Relaxed structures from a DFT study of interstitial O in amorphous In-Ga-Zn oxide (In:Ga:Zn = 1:2:1)

They can include metastable forms and reference structures, such as a clean host or a free molecule. Learned potentials proposed many of the starting structures, and made any amorphous part.

A periodic cell (Ga36In18O100Zn18), relaxed in r2SCAN:
172
Lattice="13.0226 0 0 0 13.0226 0 0 0 13.0226" pbc="T T T"
O 11.028 12.908 0.111
Zn 7.058 1.561 0.242
O 0.917 12.137 0.249
O 6.545 9.167 0.434
O 2.05 6.501 0.469
Ga 6 7.404 0.547
Zn 8.997 6.861 0.677
O 4.096 11.105 0.684
O 10.886 2.887 0.859
O 7.322 3.561 0.915
Ga 10.908 9.129 0.981
Zn 2.251 10.961 1.046
O 6.038 13.012 0.988
O 8.67 1.204 1.438
O 1.47 9.274 1.412
O 9.893 5.371 1.612
O 11.959 7.66 1.575
In 12.367 12.173 1.624
O 4.567 2.429 1.711
O 9.292 8.512 1.702
In 5.97 10.842 1.701
In 9.126 3.212 2.062
In 5.564 4.424 2.056
O 11.678 10.341 2.088
O 8.113 11.346 2.113
In 1.621 5.553 2.239
O 5.775 6.586 2.186
Zn 12.458 2.889 2.269
Ga 11.473 6.063 2.316
O 12.768 4.78 2.433
Zn 5.07 0.641 2.608
O 1.409 2.323 2.693
O 3.341 4.607 2.705
Zn 0.243 8.619 2.743
Ga 8.317 0.044 2.776
O 12.285 0.899 2.921
Ga 8.493 9.67 2.894
Ga 3.177 2.786 2.962
O 1.022 11.933 3.096
O 6.727 9.254 3.177
O 5.172 11.76 3.453
Ga 1.126 0.743 3.622
O 10.693 3.068 3.583
O 1.148 7.014 3.593
Ga 5.709 7.807 3.612
O 6.874 0.808 3.716
O 4.073 8.65 3.747
O 3.528 1.16 3.841
O 8.084 3.946 3.789
O 9.717 0.046 4.016
O 5.298 3.702 4.022
Ga 10.997 1.358 4.225
O 11.125 6.43 4.176
Zn 3.909 10.519 4.311
O 9.554 9.764 4.38
Ga 0.409 10.856 4.529
Zn 10.815 8.383 4.603
O 12.64 9.151 4.573
In 9.716 4.841 4.731
In 2.636 7.73 4.91
In 6.851 2.66 4.961
O 5.946 6.677 5.021
Ga 6.187 12.475 4.97
O 2.097 10.286 5.106
Ga 4.964 5.108 5.182
Zn 12.92 6.025 5.199
In 9.852 11.539 5.443
O 1.284 0.745 5.459
O 0.636 4.235 5.505
O 12.151 11.713 5.547
O 3.287 5.675 5.56
O 7.681 11.691 5.707
In 3.364 0.969 5.929
O 11.659 1.347 5.915
O 4.862 11.371 5.926
O 5.668 1 6.062
O 8.915 6.317 6.062
O 1.104 7.22 6.239
Zn 12.259 3.174 6.297
O 10.392 3.775 6.312
Ga 2.219 4.37 6.38
O 8.055 2.089 6.543
O 3.35 2.928 6.612
O 6.038 4.414 6.555
Zn 7.091 6.146 6.589
Zn 12.781 8.58 6.63
Ga 12.868 0.065 6.661
O 3.553 8.602 6.716
O 10.819 8.618 6.85
O 3.894 12.084 6.772
O 11.844 6.115 7.095
In 2.449 10.536 7.204
Ga 10.202 6.827 7.269
Zn 7.123 10.936 7.43
Ga 9.428 2.89 7.523
O 10.196 11.554 7.53
Ga 6.922 1.005 7.557
O 1.279 12.298 7.627
Zn 4.898 3.377 7.76
Ga 4.973 8.462 7.876
O 6.421 7.332 8.016
O 0.943 9.277 8.009
O 8.359 9.505 7.984
O 2.058 5.117 8.108
In 2.139 7.303 8.052
Ga 10.153 9.819 8.143
O 12.429 3.316 8.195
O 5.553 10.143 8.316
O 12.145 0.38 8.485
O 7.336 12.545 8.489
O 9.403 1.462 8.71
O 6.048 2.079 8.735
In 12.831 5.247 8.771
Ga 10.374 12.945 8.794
O 9.109 4.038 8.944
O 9.198 6.887 8.907
Ga 7.777 8.098 8.96
O 3.816 7.843 9.159
O 2.801 10.961 9.329
Ga 1.267 12.124 9.456
O 4.069 3.508 9.573
O 0.693 7.003 9.551
In 12.775 2.045 9.729
Ga 4.572 10.845 9.736
Ga 2.603 4.541 9.849
O 10.846 9.347 9.785
Ga 9.604 5.421 10.027
In 0.693 9.005 10.146
O 11.378 5.773 10.184
O 0.958 3.829 10.346
Ga 5.525 2.719 10.37
O 0.229 10.982 10.44
O 10.082 12.163 10.423
Zn 7.053 12.718 10.357
O 1.206 0.647 10.478
In 8.922 2.594 10.52
O 5.101 12.399 10.525
O 7.955 8.652 10.741
O 6.97 3.732 10.819
O 3.145 5.958 10.847
O 5.093 9.473 10.916
O 11.025 2.188 10.977
Ga 3.856 7.941 10.988
Zn 11.494 11.03 10.976
Ga 9.767 8.812 11.191
O 2.339 8.839 11.51
O 8.07 0.98 11.589
O 9.181 4.57 11.657
Ga 11.983 6.692 11.68
Ga 6.721 9.694 11.708
O 7.43 11.363 11.797
O 5.302 1.867 11.988
O 12.839 8.268 12.005
O 10.229 7.329 12.158
Ga 1.331 0.63 12.348
Zn 0.723 3.907 12.3
Ga 7.059 4.63 12.396
O 10.312 10.127 12.444
In 9.197 12.263 12.379
In 4.616 12.735 12.486
Ga 3.496 5.597 12.609
O 4.513 7.245 12.571
Ga 11.401 1.623 12.672
O 12.427 5.254 12.709
O 0.191 2.008 12.786
O 2.591 3.91 12.834
O 7.359 6.399 12.824
O 3.019 0.996 12.875
Zn 10.673 4.526 12.858
Ga 3.923 2.666 12.995
O 5.096 4.58 12.98
Ga 1.448 8.174 12.99

A periodic cell (Ga36In18O100Zn18), relaxed in HSE06:
172
Lattice="13.0226 0 0 0 13.0226 0 0 0 13.0226" pbc="T T T"
O 11.004 12.923 0.126
Zn 7.079 1.56 0.252
O 0.909 12.148 0.252
O 6.517 9.18 0.428
O 2.083 6.503 0.487
Ga 5.999 7.41 0.547
Zn 9.009 6.864 0.684
O 4.101 11.124 0.686
O 10.879 2.886 0.865
O 7.317 3.579 0.936
Ga 10.891 9.144 0.998
Zn 2.249 10.947 1.005
O 6.039 13.016 0.984
O 1.461 9.27 1.386
O 8.655 1.241 1.488
O 9.906 5.374 1.617
O 11.936 7.672 1.589
In 12.359 12.17 1.612
O 4.542 2.425 1.694
O 9.273 8.533 1.697
In 5.965 10.849 1.71
In 5.528 4.423 2.044
In 9.128 3.229 2.079
O 11.659 10.361 2.085
In 1.638 5.568 2.249
O 5.737 6.588 2.177
O 8.085 11.353 2.156
Zn 12.44 2.905 2.288
Ga 11.479 6.066 2.329
O 12.789 4.799 2.414
Zn 5.084 0.648 2.616
O 1.382 2.281 2.702
O 3.318 4.57 2.715
Zn 0.252 8.61 2.735
Ga 8.309 0.051 2.792
O 12.252 0.878 2.915
Ga 3.141 2.754 2.932
Ga 8.476 9.674 2.907
O 0.987 11.927 3.105
O 6.716 9.24 3.163
O 5.173 11.755 3.455
Ga 1.057 0.723 3.636
O 10.716 3.073 3.585
O 1.172 7.024 3.59
Ga 5.696 7.803 3.605
O 6.867 0.809 3.733
O 8.132 3.925 3.826
O 4.065 8.643 3.765
O 3.571 1.192 3.851
O 9.694 0.06 4.047
O 5.353 3.74 4.008
Ga 10.984 1.359 4.223
O 11.126 6.419 4.184
Zn 3.901 10.514 4.319
O 9.544 9.764 4.386
Ga 0.396 10.853 4.538
Zn 10.818 8.391 4.616
O 12.64 9.148 4.568
In 9.733 4.838 4.759
In 2.643 7.721 4.921
In 6.858 2.658 4.955
O 5.95 6.686 5.015
Ga 6.176 12.473 4.975
O 2.083 10.292 5.117
Ga 4.979 5.115 5.179
Zn 12.92 6.019 5.219
In 9.829 11.538 5.44
O 1.296 0.719 5.456
O 0.641 4.235 5.516
O 3.295 5.669 5.544
O 12.136 11.705 5.551
O 7.665 11.68 5.707
In 3.365 0.987 5.911
O 11.694 1.348 5.886
O 4.827 11.4 5.924
O 5.664 1.002 6.063
O 8.925 6.306 6.078
O 1.109 7.221 6.238
Zn 12.259 3.169 6.316
O 10.384 3.747 6.322
Ga 2.227 4.374 6.377
O 8.023 2.108 6.563
O 3.34 2.924 6.624
O 6.026 4.43 6.562
Zn 7.089 6.16 6.587
Zn 12.794 8.587 6.641
Ga 12.864 0.053 6.655
O 3.552 8.601 6.72
O 3.871 12.101 6.738
O 10.825 8.614 6.862
O 11.839 6.107 7.1
In 2.449 10.543 7.2
Ga 10.206 6.829 7.28
Zn 7.128 10.943 7.444
Ga 9.399 2.895 7.534
O 10.179 11.553 7.519
Ga 6.891 1.014 7.561
O 1.249 12.267 7.631
Zn 4.891 3.388 7.766
Ga 4.973 8.47 7.88
In 2.152 7.301 8.04
O 6.425 7.349 8.018
O 0.97 9.27 8.014
O 8.354 9.502 7.997
O 2.072 5.124 8.1
Ga 10.142 9.821 8.138
O 12.461 3.326 8.205
O 5.534 10.156 8.303
O 12.135 0.402 8.46
O 7.322 12.562 8.49
O 9.406 1.467 8.718
O 6.026 2.08 8.746
In 12.839 5.253 8.767
Ga 10.377 12.954 8.771
O 9.197 6.878 8.911
O 9.106 4.034 8.959
Ga 7.783 8.091 8.968
O 3.823 7.828 9.152
O 2.817 10.979 9.315
O 0.706 7.002 9.519
Ga 1.27 12.109 9.453
O 4.088 3.546 9.587
In 12.77 2.043 9.722
Ga 4.577 10.847 9.737
Ga 2.603 4.55 9.842
O 10.819 9.341 9.778
Ga 9.616 5.417 10.03
In 0.735 8.984 10.143
O 11.386 5.786 10.166
O 0.973 3.818 10.335
Ga 5.534 2.743 10.376
O 0.249 10.949 10.429
O 10.131 12.161 10.398
Zn 7.047 12.725 10.362
O 1.176 0.63 10.469
In 8.939 2.599 10.531
O 5.109 12.379 10.557
O 7.954 8.639 10.748
O 6.986 3.73 10.845
O 3.127 5.966 10.848
O 5.109 9.467 10.896
Zn 11.507 10.978 10.94
O 11.034 2.18 10.979
Ga 3.871 7.934 10.977
Ga 9.762 8.8 11.194
O 2.36 8.831 11.509
O 8.096 0.98 11.593
O 9.202 4.567 11.652
Ga 11.979 6.685 11.675
Ga 6.725 9.697 11.706
O 7.475 11.347 11.769
O 5.303 1.875 11.981
O 12.87 8.237 11.98
O 10.234 7.321 12.152
Ga 1.322 0.629 12.335
Zn 0.731 3.9 12.282
In 9.233 12.256 12.309
Ga 7.054 4.634 12.417
O 10.327 10.113 12.434
O 4.537 7.229 12.542
In 4.617 12.747 12.498
Ga 3.502 5.596 12.597
Ga 11.401 1.629 12.679
O 12.432 5.248 12.688
O 3.015 0.996 12.829
O 0.189 2.003 12.775
O 2.602 3.911 12.819
O 7.362 6.398 12.847
Zn 10.68 4.527 12.872
Ga 3.919 2.659 12.978
O 5.097 4.584 12.98
Ga 1.461 8.157 12.979

A periodic cell (Ga36In18O100Zn18, charge -1, net moment 1 μB), relaxed in r2SCAN:
172
Lattice="13.0226 0 0 0 13.0226 0 0 0 13.0226" pbc="T T T"
Ga 3.917 2.692 0.047
O 2.574 3.953 0.018
O 5.08 4.598 0.025
Zn 7.043 1.537 0.275
O 0.93 12.148 0.316
O 6.487 9.166 0.438
Zn 9.116 6.898 0.45
O 2.181 6.594 0.57
Ga 5.982 7.396 0.554
O 4.1 11.086 0.705
O 10.82 2.871 0.837
O 7.342 3.483 0.978
Zn 2.256 10.912 0.988
O 8.727 0.726 1.068
Ga 10.982 9.168 1.069
O 5.958 13.018 1.074
O 10.021 5.447 1.437
O 1.402 9.286 1.406
O 12.039 7.701 1.623
O 9.33 8.477 1.628
In 12.347 12.187 1.67
O 4.564 2.445 1.775
In 5.929 10.819 1.809
Zn 12.548 2.861 2.138
In 9.204 3.511 2.068
In 5.515 4.443 2.145
O 5.584 6.606 2.175
O 11.604 10.413 2.207
O 8.018 11.259 2.189
O 12.861 4.766 2.283
In 1.748 5.51 2.261
Ga 11.562 6.057 2.253
Ga 8.46 0.003 2.733
Zn 5.071 0.631 2.697
O 1.403 2.261 2.75
Zn 0.378 8.521 2.831
O 12.19 0.966 2.864
O 3.387 4.531 2.933
Ga 8.463 9.58 2.857
Ga 3.162 2.706 3.035
O 6.699 9.15 3.129
O 0.912 11.956 3.214
O 9.159 1.959 3.53
O 11.001 3.417 3.614
O 6.928 0.708 3.683
Ga 0.962 0.755 3.723
O 8.18 4.428 3.727
O 1.225 6.925 3.676
Ga 5.631 7.785 3.654
O 5.156 11.671 3.652
O 9.925 12.617 3.846
O 3.589 1.14 3.902
O 4.048 8.699 3.901
Ga 10.799 1.265 4.127
O 5.558 3.674 4.111
O 11.211 6.428 4.112
O 9.448 9.578 4.407
Zn 10.801 8.314 4.505
Zn 3.769 10.579 4.527
In 7.332 2.657 4.632
O 12.579 9.062 4.559
Ga 0.323 10.782 4.558
In 9.789 5.034 4.865
O 5.925 6.661 5.048
Ga 6.253 12.448 4.969
In 2.67 7.677 5.063
Zn 12.986 6.023 5.2
O 1.916 10.036 5.161
Ga 5.026 5.035 5.277
O 1.21 0.767 5.53
O 0.634 4.216 5.508
In 9.854 11.35 5.456
O 3.312 5.589 5.617
O 7.65 11.564 5.733
O 12.133 11.563 5.697
O 11.571 1.257 5.775
In 3.364 0.791 5.966
O 5.627 0.742 6.141
Zn 12.207 3.068 6.144
O 3.796 11.775 6.135
O 8.894 6.459 6.151
O 10.322 3.681 6.278
Ga 2.222 4.286 6.407
O 1.092 7.184 6.379
O 7.932 2.166 6.537
O 3.333 2.816 6.65
Zn 12.838 8.643 6.616
Ga 12.787 0.035 6.685
Zn 7.056 6.226 6.673
O 5.957 4.593 6.803
O 3.533 8.565 6.851
O 10.886 8.696 6.919
O 11.728 6.064 6.983
In 2.454 10.586 7.212
Ga 10.201 6.962 7.332
Ga 6.848 1.014 7.538
Ga 9.295 2.965 7.545
Zn 7.218 10.938 7.523
O 10.123 11.585 7.55
O 1.223 12.302 7.684
Zn 4.87 3.365 7.793
O 12.636 3.197 8.012
Ga 4.953 8.491 8
O 1.991 5.114 8.142
O 6.447 7.435 8.134
O 0.971 9.263 8.113
O 8.439 9.537 8.097
Ga 10.242 9.885 8.229
O 5.502 10.242 8.245
In 2.084 7.313 8.25
O 12.038 0.39 8.462
O 7.374 12.587 8.497
In 12.778 5.161 8.556
O 9.364 1.529 8.716
O 6.034 2.068 8.774
Ga 10.269 12.965 8.833
O 9.014 4.132 8.953
O 9.262 6.956 8.984
Ga 7.83 8.145 9.071
O 3.812 7.837 9.3
O 2.844 11.066 9.325
Ga 1.274 12.145 9.511
O 4.019 3.439 9.616
O 0.399 6.976 9.645
In 12.723 2.03 9.67
Ga 4.618 10.991 9.701
O 11.031 9.33 9.783
Ga 2.524 4.425 9.853
O 11.399 5.377 10.089
Ga 9.589 5.489 10.118
In 0.416 9.081 10.177
Zn 7.038 12.799 10.346
Ga 5.51 2.713 10.409
O 0.927 3.663 10.369
O 1.133 0.657 10.545
In 8.883 2.673 10.511
O 0.183 11.079 10.522
O 10.018 12.157 10.47
O 5.078 12.535 10.53
O 6.898 3.809 10.843
O 8.057 8.746 10.826
O 2.862 5.864 10.875
O 5.138 9.635 10.914
O 11.019 2.177 10.972
Ga 3.858 8.23 11.081
Ga 9.945 8.823 11.187
Ga 12.202 6.558 11.309
Zn 11.569 11.407 11.353
O 7.971 1.09 11.502
O 2.229 8.903 11.53
O 9.168 4.521 11.697
O 10.233 7.105 11.768
Ga 6.783 9.76 11.759
O 7.373 11.462 11.837
O 12.771 8.187 12.023
O 5.293 1.904 12.056
Zn 0.778 3.875 12.302
Ga 1.31 0.655 12.408
O 4.591 7.214 12.406
In 9.091 12.451 12.449
Ga 7.025 4.6 12.465
O 10.456 10.055 12.489
In 4.617 12.751 12.526
O 12.528 5.278 12.593
Ga 3.486 5.625 12.557
Ga 11.401 1.618 12.66
Zn 10.796 4.521 12.737
O 3.009 1.023 12.889
O 0.178 2.024 12.949
O 7.363 6.359 12.916
O 11.195 12.815 12.938
Ga 1.36 8.145 12.998

A periodic cell (Ga36In18O100Zn18, charge -1, net moment 1 μB), relaxed in HSE06:
172
Lattice="13.0226 0 0 0 13.0226 0 0 0 13.0226" pbc="T T T"
Ga 3.92 2.675 0.033
O 5.093 4.596 0.042
Zn 7.064 1.536 0.273
O 0.943 12.156 0.321
O 6.465 9.165 0.439
Zn 9.119 6.9 0.462
O 2.199 6.576 0.577
Ga 5.981 7.39 0.56
O 4.113 11.098 0.71
O 10.828 2.865 0.836
O 7.367 3.478 0.984
Zn 2.264 10.895 0.957
O 5.958 0.006 1.075
O 8.729 0.679 1.057
Ga 10.968 9.179 1.083
O 10.038 5.446 1.421
O 1.423 9.268 1.388
O 12.022 7.712 1.639
O 9.323 8.487 1.645
In 12.358 12.188 1.651
O 4.545 2.44 1.765
In 5.916 10.817 1.822
Zn 12.557 2.86 2.126
In 9.232 3.527 2.077
In 5.487 4.435 2.146
Ga 11.572 6.05 2.245
O 5.561 6.6 2.176
O 11.606 10.43 2.196
O 7.979 11.251 2.224
O 12.889 4.78 2.261
In 1.764 5.529 2.28
Zn 5.09 0.641 2.71
Ga 8.45 13.018 2.729
O 1.383 2.228 2.763
Zn 0.394 8.519 2.82
O 12.158 0.954 2.868
O 3.369 4.501 2.927
Ga 8.434 9.575 2.869
Ga 3.136 2.681 3.014
O 6.676 9.135 3.12
O 0.88 11.962 3.225
O 9.227 1.958 3.502
O 11.062 3.59 3.586
Ga 0.91 0.747 3.748
O 6.942 0.714 3.699
O 8.233 4.425 3.738
O 1.244 6.936 3.681
Ga 5.612 7.777 3.653
O 5.159 11.67 3.664
O 3.615 1.162 3.913
O 4.038 8.692 3.926
O 9.87 12.566 3.882
Ga 10.773 1.157 4.137
O 5.618 3.696 4.101
O 11.216 6.441 4.097
Zn 10.823 8.333 4.413
O 9.433 9.556 4.41
O 12.585 9.07 4.548
In 7.398 2.657 4.598
Zn 3.765 10.579 4.552
Ga 0.311 10.791 4.568
In 9.796 5.082 4.89
O 5.927 6.661 5.043
Ga 6.265 12.444 4.969
In 2.671 7.673 5.082
Zn 12.987 6.029 5.2
O 1.897 10.044 5.178
Ga 5.043 5.032 5.274
O 1.215 0.746 5.541
O 0.634 4.226 5.528
In 9.816 11.303 5.484
O 3.32 5.579 5.594
O 11.6 1.263 5.74
O 7.633 11.531 5.743
O 12.109 11.568 5.691
In 3.369 0.795 5.954
O 3.756 11.784 6.145
O 5.614 0.699 6.156
Zn 12.187 3.082 6.151
O 10.281 3.65 6.233
O 8.889 6.477 6.168
Ga 2.231 4.29 6.403
O 1.087 7.191 6.381
O 7.899 2.172 6.528
Zn 12.836 8.658 6.621
Ga 12.779 0.025 6.686
O 3.323 2.809 6.655
Zn 7.041 6.247 6.683
O 5.937 4.619 6.819
O 3.526 8.565 6.857
O 11.699 6.066 6.966
O 10.892 8.72 6.965
In 2.438 10.593 7.219
Ga 10.196 6.999 7.336
Ga 6.825 1.018 7.538
Ga 9.273 2.961 7.526
Zn 7.201 10.942 7.547
O 10.119 11.588 7.558
O 1.179 12.269 7.698
Zn 4.861 3.373 7.796
O 12.582 3.236 8.03
Ga 4.945 8.498 8.004
O 1.992 5.122 8.134
O 6.447 7.461 8.143
O 0.983 9.26 8.124
O 8.436 9.553 8.136
In 2.084 7.32 8.242
O 5.478 10.247 8.25
Ga 10.235 9.901 8.265
O 12.026 0.425 8.441
In 12.776 5.194 8.531
O 7.366 12.602 8.498
O 9.359 1.537 8.707
O 6.017 2.069 8.776
Ga 10.269 12.981 8.824
O 9.002 4.122 8.935
O 9.254 6.958 8.987
Ga 7.83 8.149 9.089
O 3.809 7.823 9.29
O 2.844 11.084 9.323
Ga 1.264 12.135 9.517
O 4.033 3.474 9.624
O 0.417 6.981 9.622
In 12.719 2.046 9.658
Ga 4.607 10.978 9.718
Ga 2.526 4.44 9.845
O 11.019 9.351 9.815
O 11.398 5.428 10.054
Ga 9.591 5.469 10.08
In 0.452 9.068 10.186
Ga 5.517 2.736 10.407
O 0.951 3.642 10.354
Zn 7.035 12.796 10.351
O 1.1 0.648 10.539
In 8.892 2.675 10.503
O 0.195 11.056 10.531
O 10.037 12.178 10.463
O 5.085 12.502 10.564
O 8.055 8.731 10.846
O 6.909 3.811 10.861
O 2.87 5.867 10.88
O 5.148 9.61 10.904
O 11.027 2.184 10.97
Ga 3.873 8.195 11.07
Ga 9.938 8.82 11.205
Ga 12.184 6.563 11.315
Zn 11.563 11.375 11.338
O 7.986 1.097 11.493
O 2.255 8.888 11.528
O 9.188 4.524 11.662
O 10.256 7.123 11.804
Ga 6.782 9.759 11.767
O 7.411 11.445 11.822
O 5.295 1.909 12.043
O 12.808 8.167 12.011
Zn 0.792 3.871 12.282
Ga 1.308 0.653 12.395
O 4.604 7.195 12.403
In 9.106 12.463 12.422
Ga 7.022 4.596 12.485
O 10.459 10.048 12.5
In 4.623 12.758 12.54
O 12.527 5.261 12.56
Ga 3.496 5.611 12.556
Ga 11.411 1.618 12.654
Zn 10.794 4.512 12.728
O 3.012 1.014 12.854
O 0.184 2.02 12.944
O 7.365 6.349 12.942
O 11.206 12.821 12.931
O 2.594 3.939 13.007
Ga 1.388 8.124 12.988

A periodic cell (Ga36In18O100Zn18, charge -1, net moment 1 μB), relaxed in HSE06:
172
Lattice="13.0226 0 0 0 13.0226 0 0 0 13.0226" pbc="T T T"
Ga 3.931 2.661 0.012
O 5.104 4.569 0.043
Zn 7.087 1.504 0.267
O 0.946 12.156 0.313
O 2.162 6.53 0.543
O 6.472 9.158 0.453
Zn 9.054 6.9 0.603
Ga 5.974 7.389 0.579
O 4.117 11.095 0.721
O 10.812 2.823 0.856
O 7.382 3.451 0.973
Zn 2.267 10.896 0.957
O 8.747 0.643 1.063
Ga 10.921 9.168 1.081
O 5.967 13.02 1.066
O 1.448 9.251 1.361
O 10.01 5.416 1.467
O 11.983 7.687 1.598
In 12.359 12.183 1.647
O 4.549 2.431 1.749
O 9.307 8.498 1.735
In 5.926 10.816 1.823
Zn 12.55 2.851 2.129
In 9.218 3.485 2.107
In 5.489 4.424 2.147
O 5.567 6.588 2.191
O 11.672 10.385 2.168
O 12.876 4.764 2.301
In 1.742 5.542 2.288
Ga 11.562 6.034 2.257
O 7.981 11.259 2.267
Zn 5.092 0.635 2.699
O 1.384 2.219 2.725
Ga 8.467 0.007 2.757
Zn 0.329 8.56 2.763
O 12.158 0.951 2.877
O 3.356 4.495 2.875
Ga 8.421 9.597 2.942
Ga 3.134 2.676 2.988
O 6.667 9.143 3.147
O 0.883 11.964 3.207
O 9.217 1.925 3.527
O 11.049 3.58 3.589
O 1.202 6.975 3.627
Ga 0.923 0.748 3.729
O 6.934 0.717 3.699
Ga 5.606 7.777 3.656
O 5.165 11.679 3.655
O 8.208 4.398 3.752
O 3.607 1.16 3.894
O 4.033 8.704 3.867
O 9.899 12.557 3.898
O 5.591 3.695 4.102
O 11.206 6.442 4.108
Ga 10.787 1.161 4.162
Zn 10.811 8.328 4.44
O 12.567 9.092 4.536
O 9.433 9.566 4.468
Zn 3.766 10.589 4.518
In 7.363 2.645 4.623
Ga 0.311 10.8 4.557
In 9.78 5.076 4.881
O 5.93 6.666 5.045
In 2.629 7.725 5
Ga 6.259 12.447 4.972
O 1.908 10.058 5.137
Zn 12.956 6.017 5.226
Ga 5.029 5.046 5.27
O 1.223 0.76 5.519
O 0.63 4.218 5.529
O 3.301 5.596 5.543
In 9.828 11.318 5.516
O 12.133 11.584 5.701
O 11.608 1.282 5.77
O 7.635 11.549 5.753
In 3.37 0.806 5.94
O 5.615 0.717 6.148
O 3.773 11.796 6.113
Zn 12.185 3.115 6.2
O 10.27 3.634 6.206
O 8.902 6.475 6.166
O 1.07 7.222 6.304
Ga 2.239 4.299 6.379
O 7.905 2.152 6.539
O 3.328 2.816 6.634
Zn 12.831 8.694 6.606
Ga 12.804 0.044 6.685
Zn 7.053 6.236 6.669
O 5.929 4.617 6.808
O 3.547 8.584 6.779
O 11.709 6.043 7.007
O 10.892 8.713 6.991
In 2.451 10.628 7.192
Ga 10.209 6.985 7.346
Ga 6.816 1.01 7.545
Ga 9.306 2.916 7.512
Zn 7.196 10.947 7.553
O 10.143 11.577 7.582
O 1.229 12.336 7.692
Zn 4.849 3.376 7.792
Ga 4.965 8.508 7.933
O 0.99 9.328 8.049
O 12.469 3.311 8.1
O 2.038 5.117 8.098
In 2.132 7.338 8.107
O 6.459 7.467 8.101
O 8.429 9.562 8.157
O 5.47 10.252 8.232
Ga 10.23 9.888 8.293
O 12.054 0.437 8.451
O 7.359 12.601 8.509
In 12.809 5.253 8.634
O 9.373 1.512 8.711
O 6.003 2.072 8.769
Ga 10.305 12.972 8.839
O 9.041 4.081 8.92
O 9.226 6.938 8.983
Ga 7.817 8.144 9.084
O 3.839 7.801 9.196
O 2.841 11.079 9.311
O 0.583 7.025 9.477
Ga 1.266 12.134 9.509
O 4.033 3.49 9.63
In 12.737 2.07 9.667
Ga 4.59 10.912 9.736
Ga 2.558 4.514 9.829
O 10.976 9.339 9.86
Ga 9.599 5.43 10.024
O 11.394 5.662 10.118
In 0.513 9.021 10.132
O 0.947 3.749 10.333
Ga 5.516 2.735 10.401
Zn 7.039 12.758 10.366
O 1.092 0.652 10.54
In 8.891 2.644 10.503
O 0.207 11.014 10.496
O 10.065 12.173 10.473
O 5.093 12.435 10.579
O 6.925 3.791 10.862
O 2.996 5.93 10.867
O 8.018 8.703 10.851
O 5.133 9.516 10.876
O 11.035 2.216 10.979
Ga 3.855 8.028 10.997
Ga 9.865 8.878 11.246
Zn 11.59 11.347 11.322
O 8.008 1.062 11.501
O 2.293 8.846 11.478
O 9.195 4.545 11.629
Ga 11.983 6.63 11.584
Ga 6.733 9.734 11.763
O 7.421 11.401 11.82
O 5.299 1.888 12.023
O 10.228 7.268 12.04
O 12.85 8.175 11.985
Zn 0.77 3.898 12.272
Ga 1.309 0.659 12.397
O 4.593 7.188 12.445
In 9.126 12.399 12.444
Ga 7.025 4.581 12.488
O 10.391 10.12 12.536
In 4.622 12.745 12.539
O 12.453 5.229 12.645
Ga 3.513 5.59 12.575
Ga 11.413 1.605 12.651
Zn 10.725 4.454 12.771
O 3.016 1.005 12.853
O 0.184 2.036 12.921
O 2.605 3.92 12.921
O 11.227 12.814 12.929
O 7.353 6.33 12.972
Ga 1.44 8.122 12.955
